Relaxed point defects in WMo2Fe3Ge3 (P3m1)

Each is one defect in a periodic cell, named by the atoms that it adds and removes. Nearby atoms may have rearranged, and its site needn't be the most stable one. Unless it was free, the lattice is the bulk crystal's, which may come from another functional.

Fe in place of one Ge atom (Fe22Ge20Mo14W7, charge +3, atomic moments summing to 1.1 μB), relaxed in r2SCAN:
63
Lattice="3.9485 0 -9.671 1.9742 10.2584 0 9.8712 3.4195 0" pbc="T T T"
Fe 3.948 2.276 -8.073
Ge 7.884 2.268 -8.069
Ge 5.912 5.703 -8.075
Ge 9.874 5.698 -8.077
Ge 7.889 9.127 -8.069
Ge 11.852 9.123 -8.07
Ge 13.805 12.558 -8.069
Fe 5.827 3.365 -7.297
Fe 9.843 3.432 -7.252
Fe 7.902 6.838 -7.252
Fe 11.948 6.792 -7.299
Fe 9.873 10.239 -7.253
Fe 13.828 10.28 -7.251
Fe 5.915 10.357 -7.288
Mo 5.914 7.978 -6.451
Mo 9.873 7.973 -6.452
Mo 11.809 4.545 -6.423
Mo 3.95 4.601 -6.424
Mo 7.894 4.557 -6.447
Mo 7.915 11.377 -6.428
Mo 11.838 11.401 -6.443
Ge 5.92 3.412 -4.842
Ge 9.853 3.409 -4.823
Ge 7.894 6.848 -4.835
Ge 11.864 6.839 -4.839
Ge 3.942 6.87 -4.822
Ge 5.912 10.279 -4.833
Ge 9.886 10.251 -4.823
Fe 1.957 1.152 -4.019
Fe 3.966 4.578 -4.043
Fe 7.903 4.57 -4.036
Fe 5.926 7.994 -4.05
Fe 9.881 7.964 -4.042
Fe 7.902 11.397 -4.032
Fe 11.843 11.4 -4.028
Mo 3.949 2.284 -3.223
Mo 5.928 5.707 -3.236
Mo 9.868 5.694 -3.23
Mo 3.938 9.125 -3.225
Mo 7.895 9.117 -3.233
Mo 11.85 9.11 -3.234
Mo 9.866 12.531 -3.223
Ge 1.966 1.143 -1.588
Ge 3.964 4.572 -1.622
Ge 7.902 4.561 -1.6
Ge 5.904 7.995 -1.627
Ge 9.868 7.982 -1.604
Ge 7.889 11.4 -1.605
Ge 11.842 11.384 -1.618
Fe 3.952 2.287 -0.805
Fe 1.979 5.698 -0.81
Fe 5.933 5.708 -0.818
Fe 3.945 9.113 -0.804
Fe 7.896 9.116 -0.81
Fe 9.872 12.534 -0.81
Fe 9.867 5.704 -0.681
W 2.006 3.442 -0.031
W 5.917 3.423 -0.01
W 3.947 6.838 -0.011
W 7.862 6.859 -0.024
W 5.918 10.254 -0.008
W 9.868 10.261 -0.009
W 11.837 13.641 -0.024

Fe in place of one Ge atom (Fe22Ge20Mo14W7, charge +1, atomic moments summing to 3.1 μB), loosely relaxed in r2SCAN:
63
Lattice="3.9485 0 -9.671 1.9742 10.2584 0 9.8712 3.4195 0" pbc="T T T"
Fe 3.952 2.292 -8.06
Ge 7.899 2.268 -8.072
Ge 5.922 5.702 -8.067
Ge 9.862 5.698 -8.078
Ge 7.893 9.131 -8.068
Ge 11.852 9.12 -8.07
Ge 13.811 12.553 -8.07
Fe 5.898 3.392 -7.277
Fe 9.857 3.426 -7.253
Fe 11.874 6.814 -7.285
Fe 5.922 10.337 -7.283
Fe 13.832 10.274 -7.256
Fe 7.896 6.845 -7.248
Fe 9.878 10.246 -7.25
Mo 3.947 4.556 -6.454
Mo 5.917 7.979 -6.451
Mo 7.905 4.561 -6.444
Mo 11.819 4.562 -6.444
Mo 9.861 7.985 -6.446
Mo 7.924 11.396 -6.431
Mo 11.847 11.395 -6.446
Ge 5.923 3.426 -4.839
Ge 9.862 3.414 -4.829
Ge 3.945 6.845 -4.834
Ge 7.892 6.847 -4.832
Ge 11.848 6.843 -4.842
Ge 5.917 10.281 -4.839
Ge 9.883 10.252 -4.823
Fe 1.961 1.151 -4.02
Fe 3.95 4.563 -4.035
Fe 7.903 4.572 -4.031
Fe 5.922 7.991 -4.046
Fe 9.872 7.971 -4.028
Fe 7.908 11.404 -4.028
Fe 11.847 11.4 -4.03
Mo 3.945 2.281 -3.233
Mo 5.92 5.701 -3.235
Mo 9.868 5.696 -3.23
Mo 3.944 9.123 -3.235
Mo 7.892 9.118 -3.232
Mo 11.847 9.108 -3.231
Mo 9.87 12.535 -3.229
Ge 1.969 1.144 -1.596
Ge 3.952 4.562 -1.616
Ge 7.89 4.565 -1.604
Ge 5.911 7.987 -1.623
Ge 9.866 7.981 -1.597
Ge 7.892 11.4 -1.607
Ge 11.844 11.387 -1.617
Fe 3.952 2.282 -0.81
Fe 1.978 5.701 -0.808
Fe 5.916 5.701 -0.819
Fe 3.945 9.116 -0.811
Fe 7.891 9.123 -0.813
Fe 9.872 12.535 -0.814
Fe 9.86 5.699 -0.735
W 1.992 3.428 -0.007
W 5.921 3.42 -0.004
W 3.946 6.841 -0.004
W 7.865 6.848 -0.013
W 5.918 10.255 -0.003
W 9.869 10.255 -0.002
W 11.837 13.654 -0.019

Fe in place of one Ge atom (Fe22Ge20Mo14W7, charge -1, atomic moments summing to 5 μB), relaxed in r2SCAN:
63
Lattice="3.9485 0 -9.671 1.9742 10.2584 0 9.8712 3.4195 0" pbc="T T T"
W 3.945 0.003 -9.663
W 5.914 3.417 -9.662
W 9.867 3.419 -9.662
W 7.893 6.838 -9.666
W 11.848 6.835 -9.665
W 9.869 10.257 -9.665
W 13.817 10.259 -9.664
Fe 3.948 2.282 -8.059
Ge 7.889 2.281 -8.059
Ge 5.92 5.699 -8.061
Ge 9.872 5.705 -8.06
Ge 7.89 9.126 -8.059
Ge 11.846 9.118 -8.061
Ge 13.815 12.548 -8.059
Fe 9.861 3.423 -7.253
Fe 11.851 6.839 -7.252
Fe 9.875 10.258 -7.253
Fe 13.821 10.269 -7.251
Fe 5.918 3.424 -7.249
Fe 7.895 6.843 -7.247
Fe 5.921 10.269 -7.249
Mo 5.917 1.142 -6.444
Mo 3.949 4.555 -6.445
Mo 7.912 4.564 -6.436
Mo 11.847 4.562 -6.444
Mo 5.914 7.962 -6.437
Mo 9.855 7.989 -6.437
Mo 11.844 11.398 -6.444
Ge 5.92 3.423 -4.829
Ge 9.872 3.418 -4.828
Ge 3.943 6.84 -4.823
Ge 7.891 6.845 -4.822
Ge 11.848 6.844 -4.83
Ge 5.921 10.265 -4.827
Ge 9.868 10.268 -4.825
Fe 1.975 1.146 -4.012
Fe 3.949 4.562 -4.011
Fe 7.897 4.565 -4.021
Fe 5.922 7.984 -4.021
Fe 9.871 7.984 -4.024
Fe 7.896 11.406 -4.011
Fe 11.846 11.403 -4.02
Mo 3.945 2.28 -3.222
Mo 7.892 2.278 -3.22
Mo 5.919 5.695 -3.218
Mo 9.872 5.696 -3.241
Mo 3.948 9.12 -3.219
Mo 7.893 9.121 -3.22
Mo 11.843 9.117 -3.221
Ge 1.971 1.143 -1.594
Ge 3.942 4.559 -1.594
Ge 7.897 4.562 -1.598
Ge 5.924 7.978 -1.597
Ge 9.87 7.979 -1.6
Ge 7.894 11.404 -1.596
Ge 11.843 11.406 -1.598
Fe 3.952 2.276 -0.798
Fe 1.97 5.71 -0.801
Fe 5.917 5.694 -0.801
Fe 9.87 5.701 -0.797
Fe 3.955 9.119 -0.801
Fe 7.901 9.126 -0.803
Fe 9.864 12.539 -0.8

Fe in place of one Ge atom (Fe22Ge20Mo14W7, charge -3, atomic moments summing to 3 μB), loosely relaxed in r2SCAN:
63
Lattice="3.9485 0 -9.671 1.9742 10.2584 0 9.8712 3.4195 0" pbc="T T T"
W 3.947 0.037 -9.646
W 5.885 3.4 -9.642
W 11.879 6.815 -9.645
Fe 3.961 2.291 -8.057
Ge 7.899 2.288 -8.068
Ge 5.923 5.706 -8.067
Ge 9.866 5.701 -8.072
Ge 7.896 9.124 -8.065
Ge 11.838 9.12 -8.068
Ge 13.817 12.537 -8.067
Fe 9.878 3.419 -7.272
Fe 7.897 6.845 -7.268
Fe 9.874 10.274 -7.271
Fe 13.812 10.256 -7.27
Fe 5.986 3.465 -7.232
Fe 11.784 6.868 -7.235
Fe 5.921 10.195 -7.244
Mo 5.883 1.166 -6.484
Mo 3.949 4.515 -6.48
Mo 11.878 4.585 -6.482
Mo 9.861 7.989 -6.45
Mo 11.842 11.397 -6.455
Mo 7.908 4.565 -6.449
Mo 5.916 7.969 -6.449
Ge 9.883 3.428 -4.851
Ge 5.92 3.423 -4.832
Ge 3.945 6.828 -4.844
Ge 7.894 6.844 -4.836
Ge 11.84 6.848 -4.837
Ge 5.925 10.256 -4.84
Ge 9.854 10.276 -4.846
Fe 1.987 1.142 -4.03
Fe 3.946 4.554 -4.02
Fe 7.892 4.56 -4.023
Fe 5.921 7.98 -4.017
Fe 9.868 7.996 -4.025
Fe 7.891 11.409 -4.02
Fe 11.843 11.404 -4.03
Mo 3.944 2.278 -3.236
Mo 7.896 2.282 -3.232
Mo 5.918 5.693 -3.226
Mo 9.875 5.695 -3.244
Mo 3.951 9.119 -3.229
Mo 7.892 9.122 -3.228
Mo 11.841 9.121 -3.23
Ge 1.971 1.144 -1.611
Ge 3.932 4.552 -1.598
Ge 7.891 4.559 -1.608
Ge 5.933 7.97 -1.593
Ge 9.868 7.981 -1.611
Ge 7.894 11.404 -1.606
Ge 11.842 11.416 -1.601
Fe 9.866 5.7 -0.874
Fe 3.946 2.273 -0.805
Fe 1.966 5.709 -0.807
Fe 5.915 5.688 -0.807
Fe 3.956 9.124 -0.809
Fe 7.902 9.125 -0.807
Fe 9.863 12.541 -0.805
W 5.921 3.417 0
W 3.944 6.839 -0.004
W 5.919 10.259 -0.004
W 9.867 10.255 0

Ge in place of one Fe atom (Fe20Ge22Mo14W7, charge +2), relaxed in r2SCAN:
63
Lattice="3.9485 0 -9.671 1.9742 10.2584 0 9.8712 3.4195 0" pbc="T T T"
W 13.807 3.425 -9.667
W 7.891 6.83 -9.669
W 13.828 10.258 -9.658
Ge 3.932 2.304 -8.082
Ge 7.921 2.303 -8.091
Ge 5.917 5.703 -8.061
Ge 9.865 5.702 -8.074
Ge 7.878 9.1 -8.077
Ge 11.834 9.131 -8.061
Ge 13.816 12.548 -8.068
Fe 5.927 3.432 -7.288
Fe 9.871 3.431 -7.256
Fe 7.895 6.845 -7.254
Fe 11.839 6.845 -7.265
Fe 5.907 10.27 -7.283
Fe 9.855 10.269 -7.269
Fe 13.813 10.273 -7.255
Mo 5.932 1.149 -6.612
Mo 3.926 4.574 -6.461
Mo 7.905 4.56 -6.458
Mo 11.846 4.582 -6.47
Mo 5.911 7.969 -6.457
Mo 9.851 7.957 -6.473
Mo 11.856 11.432 -6.467
Ge 9.896 3.44 -4.853
Ge 5.904 3.537 -4.879
Ge 7.884 6.825 -4.851
Ge 5.817 10.201 -4.88
Ge 10.034 10.163 -4.906
Ge 3.931 6.846 -4.833
Ge 11.83 6.853 -4.849
Ge 7.996 11.296 -4.093
Fe 1.991 1.163 -4.016
Fe 3.923 4.572 -4.021
Fe 7.922 4.571 -4.024
Fe 5.898 7.967 -4.015
Fe 9.858 7.973 -4.017
Fe 11.825 11.417 -4.015
Mo 3.936 2.283 -3.244
Mo 7.992 2.338 -3.194
Mo 5.915 5.713 -3.22
Mo 9.872 5.692 -3.228
Mo 7.899 8.956 -3.162
Mo 3.941 9.113 -3.205
Mo 11.854 9.106 -3.195
Ge 1.968 1.136 -1.597
Ge 3.959 4.561 -1.6
Ge 7.895 4.578 -1.6
Ge 5.9 7.975 -1.582
Ge 9.891 7.975 -1.578
Ge 11.847 11.393 -1.583
Ge 7.893 11.404 -1.502
Fe 3.944 2.287 -0.816
Fe 1.979 5.703 -0.801
Fe 5.922 5.699 -0.808
Fe 9.869 5.701 -0.807
Fe 3.951 9.112 -0.807
Fe 7.895 9.107 -0.789
Fe 9.886 12.552 -0.788
W 1.979 3.418 -0.009
W 5.929 3.436 -0.004
W 7.896 6.839 -0.002
W 5.909 10.248 -0.005

Ge in place of one Fe atom (Fe47Ge49Mo32W16, charge +5, atomic moments summing to 1 μB), relaxed in r2SCAN:
144
Lattice="11.8454 6.8389 0 1.9742 10.2584 -9.671 1.9742 10.2584 9.671" pbc="T T T"
Ge 5.953 12.552 -8.084
Ge 11.861 15.963 -8.067
Fe 1.993 10.265 -7.269
Fe 5.894 10.277 -7.251
Fe 7.909 13.683 -7.263
Fe 3.954 13.638 -7.25
Mo 3.95 11.394 -6.559
Mo 1.984 7.954 -6.457
Mo 7.922 11.429 -6.463
Mo 5.963 14.819 -6.462
Mo 11.833 18.253 -6.458
Mo 9.895 14.83 -6.446
Ge 6.096 10.169 -4.897
Ge 7.943 13.701 -4.862
Ge 3.957 13.868 -4.895
Ge 13.685 17.016 -4.887
Ge 11.853 13.677 -4.834
Ge 9.88 17.1 -4.836
Fe 1.989 7.965 -4.012
Fe 5.892 7.987 -4.014
Ge 4.022 11.44 -3.995
Fe 7.902 11.414 -4.019
Fe 11.847 11.401 -4.023
Fe 5.941 14.81 -4.021
Fe 9.889 14.826 -4.018
Fe 7.905 18.233 -4.025
Fe 11.845 18.256 -4.013
Fe 13.811 21.626 -4.014
Mo 1.97 5.678 -3.218
Mo 3.945 9.005 -3.187
Mo 7.918 9.106 -3.192
Mo 9.896 12.539 -3.216
Mo 6.104 12.641 -3.157
Mo 11.831 15.946 -3.193
Mo 3.947 15.98 -3.192
Mo 7.914 15.974 -3.218
Mo 9.853 19.381 -3.22
Mo 13.719 19.431 -3.186
Ge 3.955 4.556 -1.608
Ge 1.949 7.958 -1.584
Ge 5.948 7.965 -1.587
Ge 9.887 7.973 -1.603
Ge 7.928 11.376 -1.579
Ge 11.847 11.391 -1.6
Ge 9.863 14.81 -1.59
Ge 5.921 14.852 -1.581
Ge 3.954 18.25 -1.603
Ge 7.896 18.238 -1.601
Ge 11.817 18.221 -1.585
Ge 9.874 21.66 -1.609
Ge 13.821 21.683 -1.586
Ge 3.952 11.397 -1.408
Fe 1.978 5.684 -0.795
Fe 5.929 5.695 -0.807
Fe 3.946 9.108 -0.834
Fe 7.908 9.112 -0.804
Fe 11.851 9.118 -0.807
Fe 5.933 12.542 -0.815
Fe 9.88 12.534 -0.799
Fe 3.95 15.966 -0.804
Fe 7.899 15.962 -0.801
Fe 11.84 15.951 -0.794
Fe 5.928 19.378 -0.808
Fe 9.862 19.384 -0.797
Fe 13.812 19.378 -0.836
Fe 11.845 22.801 -0.807
W 1.979 3.42 -0.01
W 3.95 6.82 0.013
W 7.91 6.831 0.005
W 5.949 10.237 0.012
W 9.881 10.255 0.003
W 3.945 13.708 0.01
W 7.903 13.678 0.014
W 11.839 13.663 0.017
W 5.927 17.104 0.001
W 9.857 17.095 0.015
W 13.781 17.073 0.011
W 7.902 20.517 -0.013
W 11.833 20.524 0.011
W 13.821 23.948 0.004
Ge 1.972 5.683 1.616
Ge 5.945 5.704 1.597
Ge 3.942 9.11 1.6
Ge 7.899 9.115 1.607
Ge 11.827 9.126 1.592
Ge 5.914 12.53 1.603
Ge 9.858 12.537 1.606
Ge 7.892 15.942 1.605
Ge 11.827 15.944 1.622
Ge 3.948 15.957 1.607
Ge 5.922 19.351 1.592
Ge 9.859 19.378 1.615
Ge 13.812 19.372 1.6
Ge 11.864 22.809 1.597
Fe 3.956 6.825 2.405
Fe 7.91 6.842 2.413
Fe 5.921 10.249 2.405
Fe 9.872 10.258 2.413
Fe 3.941 13.679 2.405
Fe 7.89 13.672 2.408
Fe 11.838 13.662 2.421
Fe 5.924 17.092 2.412
Fe 9.855 17.096 2.42
Fe 13.808 17.089 2.406
Fe 11.839 20.526 2.404
Fe 13.832 23.942 2.415
Mo 1.969 7.97 3.228
Mo 5.925 7.975 3.227
Mo 3.937 11.39 3.224
Mo 7.88 11.398 3.224
Mo 11.811 11.39 3.213
Mo 5.916 14.8 3.225
Mo 9.861 14.81 3.233
Mo 7.874 18.207 3.212
Mo 11.835 18.233 3.23
Mo 13.819 21.655 3.227
Ge 3.95 6.839 4.835
Ge 5.915 10.255 4.831
Ge 9.841 10.268 4.818
Ge 3.945 13.669 4.832
Ge 7.889 13.67 4.831
Ge 11.844 13.668 4.841
Ge 5.917 17.064 4.819
Ge 9.863 17.098 4.841
Ge 13.814 17.091 4.832
Ge 11.849 20.514 4.834
Fe 1.972 7.971 5.645
Fe 3.943 11.392 5.638
Fe 7.888 11.398 5.64
Fe 5.921 14.807 5.641
Fe 9.86 14.81 5.648
Fe 11.839 18.235 5.646
Mo 3.947 9.118 6.444
Mo 5.916 12.531 6.444
Mo 9.858 12.546 6.448
Mo 7.899 15.94 6.447
Mo 11.844 15.954 6.448
Mo 13.82 19.37 6.445
Ge 3.952 11.397 8.062
Ge 9.881 14.821 8.067
Fe 5.926 12.538 8.861
Fe 11.853 15.96 8.865
W 1.976 10.257 9.661
W 7.906 13.681 9.661

Ge in place of one W atom (Fe48Ge49Mo32W15, charge -2), relaxed in r2SCAN:
144
Lattice="11.8454 6.8389 0 1.9742 10.2584 -9.671 1.9742 10.2584 9.671" pbc="T T T"
Ge 5.919 12.535 -8.065
Ge 11.85 15.96 -8.073
Fe 7.892 13.676 -7.262
Fe 11.842 13.681 -7.26
Fe 1.976 10.261 -7.197
Mo 1.972 7.995 -6.452
Mo 3.937 11.391 -6.451
Mo 11.859 18.23 -6.453
Mo 7.893 11.397 -6.443
Mo 5.918 14.816 -6.444
Mo 9.869 14.817 -6.446
Ge 3.942 6.844 -4.837
Ge 1.979 10.261 -4.81
Ge 5.918 10.262 -4.832
Ge 9.875 10.261 -4.832
Ge 3.949 13.674 -4.835
Ge 7.899 13.679 -4.836
Ge 11.852 13.687 -4.838
Ge 5.927 17.1 -4.833
Ge 9.883 17.098 -4.837
Ge 11.847 20.51 -4.836
Fe 1.976 7.985 -4.016
Fe 5.92 7.979 -4.026
Fe 3.95 11.402 -4.012
Fe 7.897 11.402 -4.03
Fe 11.845 11.414 -4.034
Fe 5.925 14.817 -4.03
Fe 9.875 14.82 -4.029
Fe 7.91 18.229 -4.034
Fe 11.851 18.237 -4.015
Fe 13.819 21.656 -4.026
Mo 1.972 5.706 -3.223
Mo 3.95 9.12 -3.216
Mo 7.894 9.12 -3.224
Mo 5.923 12.539 -3.222
Mo 9.871 12.542 -3.224
Mo 3.948 15.954 -3.222
Mo 7.901 15.955 -3.224
Mo 11.847 15.959 -3.218
Mo 9.876 19.372 -3.224
Mo 13.822 19.379 -3.217
Ge 3.938 4.558 -1.607
Ge 1.978 7.985 -1.6
Ge 5.926 7.977 -1.601
Ge 9.874 7.979 -1.605
Ge 3.953 11.401 -1.597
Ge 7.903 11.401 -1.604
Ge 11.847 11.419 -1.613
Ge 5.928 14.822 -1.603
Ge 9.879 14.822 -1.607
Ge 3.948 18.241 -1.607
Ge 7.915 18.229 -1.615
Ge 11.852 18.239 -1.6
Ge 9.864 21.649 -1.607
Ge 13.817 21.661 -1.601
Fe 1.972 5.712 -0.806
Fe 5.912 5.694 -0.809
Fe 3.953 9.122 -0.798
Fe 7.898 9.122 -0.805
Fe 11.847 9.17 -0.824
Fe 5.927 12.541 -0.801
Fe 9.875 12.55 -0.807
Fe 3.949 15.958 -0.805
Fe 7.908 15.956 -0.809
Fe 11.851 15.961 -0.798
Fe 5.966 19.351 -0.825
Fe 9.88 19.371 -0.805
Fe 13.824 19.38 -0.797
Fe 11.833 22.79 -0.809
W 1.962 3.412 -0.001
W 3.948 6.837 0.003
W 7.907 6.834 -0.003
Ge 11.842 6.837 -0.001
W 1.977 10.261 0.007
W 5.928 10.259 0.003
W 9.882 10.253 -0.002
W 3.95 13.682 0.004
W 7.901 13.681 0
W 11.845 13.681 0.004
W 5.921 17.11 -0.003
W 9.874 17.098 0.004
W 7.883 20.511 -0.002
W 11.842 20.518 0.002
W 13.818 23.949 -0.003
Ge 1.974 5.699 1.604
Ge 5.924 5.698 1.6
Ge 3.951 9.118 1.611
Ge 7.899 9.116 1.607
Ge 11.847 9.117 1.603
Ge 5.923 12.538 1.608
Ge 9.871 12.538 1.603
Ge 3.946 15.96 1.607
Ge 7.896 15.959 1.603
Ge 11.847 15.958 1.611
Ge 5.92 19.378 1.602
Ge 9.869 19.377 1.604
Ge 13.819 19.379 1.611
Ge 11.845 22.797 1.6
Fe 1.974 3.424 2.414
Fe 3.95 6.839 2.413
Fe 7.898 6.835 2.412
Fe 1.977 10.26 2.417
Fe 5.926 10.258 2.413
Fe 9.874 10.262 2.412
Fe 3.948 13.682 2.413
Fe 7.897 13.679 2.41
Fe 11.846 13.68 2.415
Fe 5.925 17.098 2.411
Fe 9.873 17.097 2.414
Fe 7.898 20.514 2.417
Fe 11.843 20.519 2.414
Mo 1.974 7.976 3.234
Mo 5.926 7.973 3.228
Mo 3.951 11.399 3.233
Mo 7.899 11.396 3.227
Mo 11.843 11.4 3.231
Mo 5.921 14.823 3.227
Mo 9.869 14.817 3.23
Mo 7.897 18.237 3.23
Mo 11.842 18.239 3.233
Mo 13.817 21.663 3.229
Ge 5.922 10.251 4.839
Ge 3.942 13.68 4.839
Ge 7.89 13.675 4.833
Ge 11.843 13.68 4.841
Ge 9.87 17.091 4.841
Ge 13.818 17.098 4.84
Fe 1.976 7.975 5.64
Fe 3.952 11.4 5.638
Fe 7.897 11.394 5.638
Fe 5.918 14.822 5.638
Fe 9.858 14.809 5.637
Fe 11.839 18.24 5.641
Mo 5.922 12.538 6.445
Mo 9.865 12.534 6.447
Mo 7.889 15.956 6.447
Mo 3.946 9.118 6.462
Mo 11.845 15.959 6.463
Mo 13.818 19.377 6.463
Ge 3.945 11.397 8.064
Ge 9.852 14.808 8.057
Fe 11.799 15.931 8.844
Fe 5.92 12.537 8.863
W 7.888 13.673 9.667

Ge in place of one Mo atom (Fe48Ge49Mo31W16, charge -2), relaxed in r2SCAN:
144
Lattice="11.8454 6.8389 0 1.9742 10.2584 -9.671 1.9742 10.2584 9.671" pbc="T T T"
W 1.975 10.256 -9.664
Ge 5.922 12.53 -8.062
Ge 11.842 15.959 -8.06
Fe 1.976 10.255 -7.259
Fe 7.897 13.673 -7.263
Mo 1.974 7.975 -6.442
Mo 3.946 11.397 -6.43
Mo 7.902 11.393 -6.444
Mo 5.922 14.817 -6.446
Mo 9.864 14.813 -6.445
Mo 11.844 18.237 -6.429
Ge 3.954 6.843 -4.831
Ge 5.942 10.249 -4.843
Ge 9.878 10.259 -4.829
Ge 3.942 13.674 -4.832
Ge 7.889 13.669 -4.835
Ge 11.843 13.682 -4.829
Ge 9.849 17.085 -4.843
Ge 13.818 17.103 -4.832
Ge 11.85 20.515 -4.83
Fe 11.797 18.21 -4.05
Fe 1.975 7.98 -4.031
Fe 5.935 7.976 -4.034
Fe 3.992 11.372 -4.048
Fe 7.906 11.391 -4.03
Fe 11.85 11.401 -4.022
Fe 5.919 14.816 -4.033
Fe 9.858 14.81 -4.034
Fe 7.884 18.231 -4.034
Fe 13.821 21.708 -4.048
Mo 1.976 5.703 -3.22
Mo 3.947 9.132 -3.227
Mo 7.901 9.118 -3.219
Mo 5.907 12.53 -3.226
Mo 9.868 12.539 -3.221
Mo 3.936 15.949 -3.225
Mo 7.887 15.952 -3.228
Mo 11.844 15.972 -3.227
Mo 9.883 19.371 -3.227
Ge 13.816 19.373 -3.219
Ge 3.951 4.561 -1.605
Ge 1.974 7.982 -1.607
Ge 5.923 7.981 -1.61
Ge 9.875 7.981 -1.601
Ge 3.945 11.403 -1.608
Ge 7.896 11.4 -1.608
Ge 11.846 11.401 -1.601
Ge 5.921 14.816 -1.607
Ge 9.873 14.82 -1.612
Ge 3.951 18.237 -1.609
Ge 7.901 18.238 -1.611
Ge 11.854 18.242 -1.61
Ge 9.876 21.656 -1.607
Ge 13.823 21.652 -1.607
Fe 1.975 5.703 -0.803
Fe 5.923 5.7 -0.806
Fe 3.951 9.121 -0.805
Fe 7.901 9.119 -0.801
Fe 11.849 9.121 -0.798
Fe 5.924 12.536 -0.799
Fe 9.87 12.54 -0.802
Fe 3.949 15.961 -0.802
Fe 7.894 15.956 -0.807
Fe 11.844 15.962 -0.805
Fe 5.926 19.377 -0.803
Fe 9.874 19.374 -0.804
Fe 13.822 19.38 -0.751
Fe 11.85 22.799 -0.804
W 1.977 3.421 0.006
W 3.948 6.844 0
W 7.896 6.838 0.003
W 5.923 10.259 0.005
W 9.868 10.26 0.006
W 3.94 13.673 -0.004
W 7.894 13.677 0.002
W 11.843 13.684 0.002
W 5.919 17.096 0.001
W 9.87 17.097 -0.001
W 13.819 17.111 -0.005
W 7.901 20.512 0.001
W 11.857 20.512 -0.006
W 9.874 23.935 0.001
W 13.819 23.938 0.005
Ge 1.968 5.7 1.609
Ge 5.915 5.695 1.603
Ge 3.943 9.123 1.604
Ge 7.896 9.112 1.611
Ge 11.844 9.118 1.61
Ge 5.919 12.541 1.61
Ge 9.874 12.54 1.61
Ge 3.949 15.954 1.606
Ge 7.898 15.958 1.604
Ge 11.852 15.967 1.603
Ge 5.927 19.379 1.608
Ge 9.883 19.377 1.604
Ge 13.824 19.379 1.627
Ge 11.847 22.789 1.605
Fe 1.977 3.421 2.411
Fe 3.944 6.843 2.408
Fe 7.884 6.83 2.408
Fe 1.976 10.266 2.424
Fe 5.92 10.258 2.415
Fe 9.866 10.26 2.413
Fe 3.95 13.681 2.428
Fe 7.897 13.682 2.411
Fe 11.845 13.693 2.408
Fe 5.925 17.097 2.412
Fe 9.876 17.1 2.411
Fe 7.91 20.508 2.408
Fe 11.852 20.517 2.425
Fe 13.818 23.935 2.415
Mo 1.972 7.985 3.227
Mo 5.914 7.977 3.226
Mo 3.949 11.399 3.235
Mo 7.894 11.399 3.227
Mo 11.844 11.398 3.242
Mo 5.923 14.818 3.229
Mo 9.871 14.822 3.226
Mo 7.901 18.235 3.226
Mo 11.848 18.24 3.233
Mo 13.821 21.658 3.234
Ge 3.938 6.837 4.836
Ge 1.978 10.264 4.842
Ge 5.925 10.255 4.842
Ge 3.953 13.68 4.845
Ge 7.903 13.68 4.839
Ge 11.847 13.699 4.829
Ge 9.879 17.101 4.835
Fe 1.972 7.993 5.64
Fe 3.952 11.402 5.648
Fe 7.898 11.401 5.64
Fe 5.927 14.821 5.644
Fe 9.876 14.83 5.638
Fe 11.852 18.241 5.647
Mo 3.949 9.116 6.45
Mo 5.928 12.538 6.45
Mo 9.884 12.531 6.445
Mo 7.901 15.96 6.447
Mo 11.846 15.961 6.452
Mo 13.823 19.38 6.455
Ge 3.953 11.398 8.069
Ge 9.873 14.818 8.061
Fe 5.927 12.538 8.868
Fe 11.847 15.96 8.87
